Relaxed structures: I4/mmm MoSi2(110) on Pm-3m LaCd(110)

5 cells of MoSi2(110) on 4 of LaCd(110), with [3-31] along [001]; the film is strained by −0.2% and −2.2% in the plane and +0.4% along its normal. The learned potential PET-MAD placed the film on the substrate, for up to three pairs of terminations. DFT then relaxed up to 6 Å on each side of the interface, with the rest of the substrate held and the rest of the film rigid, and the same atoms of each slab alone.

The interface (20 Cd, 20 La, 30 Mo and 60 Si atoms), relaxed in r2SCAN+rVV10:
130
Lattice="-7.8105 0 0 -3.9053 -11.0457 0 0 0 38.4" pbc="T T F"
La -7.812 -5.526 6.724
La -3.907 -5.526 6.724
La -3.907 -0.004 6.724
La -0.002 -0.004 6.724
Cd -9.76 -8.285 6.891
Cd -5.855 -8.285 6.891
Cd -5.855 -2.762 6.891
Cd -1.95 -2.762 6.891
Cd -9.76 -11.043 9.374
Cd -5.855 -11.043 9.374
Cd -9.76 -5.52 9.374
Cd -5.855 -5.52 9.374
La -7.813 -8.286 9.566
La -3.908 -8.286 9.566
La -7.813 -2.763 9.566
La -3.908 -2.763 9.566
Cd -9.763 -8.284 12.245
Cd -5.858 -8.284 12.245
La -7.811 -5.523 12.245
La -3.905 -5.523 12.245
Cd -5.858 -2.761 12.245
Cd -1.953 -2.761 12.245
La -3.905 0 12.245
La 0 0 12.245
La -3.871 -8.248 14.947
Cd -5.849 0.001 14.943
Cd -5.878 -11.024 14.986
Cd -9.714 -5.518 14.996
Cd -5.842 -5.534 14.992
La -7.785 -2.799 14.96
La -7.833 -8.291 15.058
La -3.92 -2.744 15.084
La -4.024 -11.037 17.79
Cd -10.121 -8.172 17.814
Cd -5.577 -8.246 17.753
La -3.791 -5.148 17.834
Cd -6.217 -2.808 17.837
Cd -1.66 -2.777 17.799
La -7.807 -10.975 17.884
La -7.699 -5.844 17.905
Si -5.203 -6.602 20.225
Si -9.15 -4.396 20.237
Si -9.099 -8.819 20.28
Si -3.943 -8.845 20.339
Si -5.172 -2.159 20.305
Mo -6.527 -8.851 20.446
Si -7.835 -2.212 20.352
Mo -10.43 -11.038 20.469
Si -5.26 -11.028 20.485
Mo -2.627 -6.631 20.459
Mo -6.509 -4.398 20.46
Mo -2.644 -2.168 20.458
Si -7.826 -6.655 20.582
Si -3.951 -4.375 20.576
Si -7.853 -11.036 20.659
Si -5.875 -7.732 22.617
Si -3.268 -7.722 22.647
Si -1.976 -5.52 22.631
Si -5.889 -3.313 22.641
Si -9.8 -9.937 22.656
Si -7.161 -9.911 22.725
Mo -4.578 -9.937 22.708
Mo -8.481 -7.735 22.71
Si -7.161 -5.496 22.683
Mo -4.575 -5.524 22.706
Mo -8.488 -3.309 22.677
Si -3.257 -3.291 22.696
Si -7.179 -1.098 22.654
Mo -4.582 -1.105 22.741
Si -1.975 -1.112 22.675
Si -3.932 -8.834 24.947
Si -7.839 -6.631 24.94
Si -9.126 -4.41 24.939
Si -3.934 -4.426 24.941
Si -7.84 -2.215 24.936
Mo -10.439 -11.044 24.96
Si -5.219 -11.036 24.951
Si -9.132 -8.829 24.962
Mo -6.529 -8.83 24.967
Si -5.223 -6.622 24.955
Mo -2.625 -6.625 24.956
Mo -6.532 -4.416 24.961
Si -5.23 -2.208 24.972
Mo -2.624 -2.207 24.965
Si -3.936 -0.003 24.956
Si -9.789 -9.947 27.221
Si -7.179 -9.928 27.222
Mo -4.579 -9.94 27.221
Mo -8.484 -7.73 27.221
Si -5.883 -7.738 27.221
Si -3.274 -7.719 27.222
Si -7.179 -5.51 27.222
Mo -4.579 -5.521 27.221
Si -1.978 -5.529 27.221
Mo -8.484 -3.312 27.221
Si -5.883 -3.32 27.221
Si -3.274 -3.301 27.222
Si -7.179 -1.092 27.222
Mo -4.579 -1.103 27.221
Si -1.978 -1.11 27.221
Mo -10.435 -11.044 29.458
Si -5.222 -11.038 29.497
Si -9.127 -8.829 29.497
Mo -6.53 -8.835 29.458
Si -3.931 -8.838 29.495
Si -7.836 -6.629 29.495
Si -5.222 -6.62 29.497
Mo -2.624 -6.626 29.458
Si -9.127 -4.411 29.497
Mo -6.53 -4.417 29.458
Si -3.931 -4.42 29.495
Si -7.836 -2.211 29.495
Si -5.222 -2.202 29.497
Mo -2.624 -2.208 29.458
Si -3.931 -0.001 29.495
Si -9.801 -9.954 31.739
Si -7.157 -9.922 31.74
Mo -4.572 -9.939 31.652
Mo -8.478 -7.73 31.652
Si -5.895 -7.745 31.739
Si -3.251 -7.713 31.74
Si -7.157 -5.504 31.74
Mo -4.572 -5.521 31.652
Si -1.99 -5.536 31.739
Mo -8.477 -3.312 31.652
Si -5.895 -3.327 31.739
Si -3.251 -3.295 31.74
Si -7.157 -1.086 31.74
Mo -4.572 -1.103 31.652
Si -1.99 -1.118 31.739

The strained slab of I4/mmm MoSi2(110) alone (30 Mo and 60 Si atoms), relaxed in r2SCAN+rVV10:
90
Lattice="-7.8105 0 0 -3.9053 -11.0457 0 0 0 25.6" pbc="T T F"
Si -5.165 -11.015 7.117
Si -3.96 -8.865 7.117
Si -9.071 -8.806 7.117
Si -7.866 -6.656 7.117
Si -5.165 -6.597 7.117
Si -9.071 -4.388 7.117
Si -3.96 -4.447 7.117
Si -7.866 -2.238 7.117
Si -5.165 -2.179 7.117
Si -3.96 -0.029 7.117
Mo -6.516 -8.836 7.202
Mo -2.61 -6.627 7.202
Mo -6.516 -4.417 7.202
Mo -2.61 -2.208 7.202
Mo -6.516 0.001 7.202
Si -9.782 -9.952 9.37
Si -7.156 -9.93 9.369
Mo -4.563 -9.941 9.414
Mo -8.469 -7.732 9.414
Si -5.877 -7.743 9.369
Si -3.25 -7.72 9.369
Si -7.156 -5.511 9.369
Mo -4.563 -5.523 9.414
Si -1.971 -5.534 9.37
Mo -8.469 -3.313 9.414
Si -5.877 -3.325 9.37
Si -3.25 -3.302 9.369
Si -7.156 -1.093 9.369
Mo -4.563 -1.104 9.414
Si -1.971 -1.115 9.37
Si -5.209 -11.042 11.658
Si -9.115 -8.833 11.658
Mo -6.517 -8.837 11.664
Si -3.919 -8.842 11.659
Si -7.824 -6.632 11.659
Si -5.209 -6.624 11.658
Mo -2.612 -6.628 11.664
Si -9.115 -4.415 11.658
Mo -6.517 -4.419 11.664
Si -3.919 -4.423 11.659
Si -7.824 -2.214 11.659
Si -5.209 -2.205 11.658
Mo -2.612 -2.21 11.664
Mo -6.517 -0.001 11.664
Si -3.919 -0.005 11.659
Si -9.775 -9.951 13.926
Si -7.165 -9.932 13.927
Mo -4.565 -9.944 13.926
Mo -8.471 -7.734 13.926
Si -5.87 -7.742 13.926
Si -3.26 -7.723 13.927
Si -7.165 -5.514 13.927
Mo -4.565 -5.525 13.926
Si -1.964 -5.533 13.926
Mo -8.471 -3.316 13.926
Si -5.87 -3.323 13.926
Si -3.26 -3.305 13.927
Si -7.165 -1.096 13.927
Mo -4.565 -1.107 13.926
Si -1.964 -1.114 13.926
Si -5.208 -11.042 16.202
Si -9.114 -8.833 16.202
Mo -6.516 -8.839 16.163
Si -3.917 -8.842 16.2
Si -7.823 -6.633 16.2
Si -5.208 -6.624 16.202
Mo -2.611 -6.63 16.163
Si -9.114 -4.415 16.202
Mo -6.516 -4.421 16.163
Si -3.917 -4.424 16.2
Si -7.823 -2.215 16.2
Si -5.208 -2.206 16.202
Mo -2.611 -2.212 16.163
Mo -6.516 -0.003 16.163
Si -3.917 -0.005 16.2
Si -9.787 -9.958 18.445
Si -7.143 -9.926 18.445
Mo -4.558 -9.943 18.357
Mo -8.464 -7.734 18.357
Si -5.882 -7.749 18.445
Si -3.238 -7.717 18.445
Si -7.143 -5.508 18.445
Mo -4.558 -5.525 18.357
Si -1.976 -5.54 18.445
Mo -8.464 -3.316 18.357
Si -5.882 -3.331 18.445
Si -3.238 -3.299 18.445
Si -7.143 -1.09 18.445
Mo -4.558 -1.107 18.357
Si -1.976 -1.122 18.445
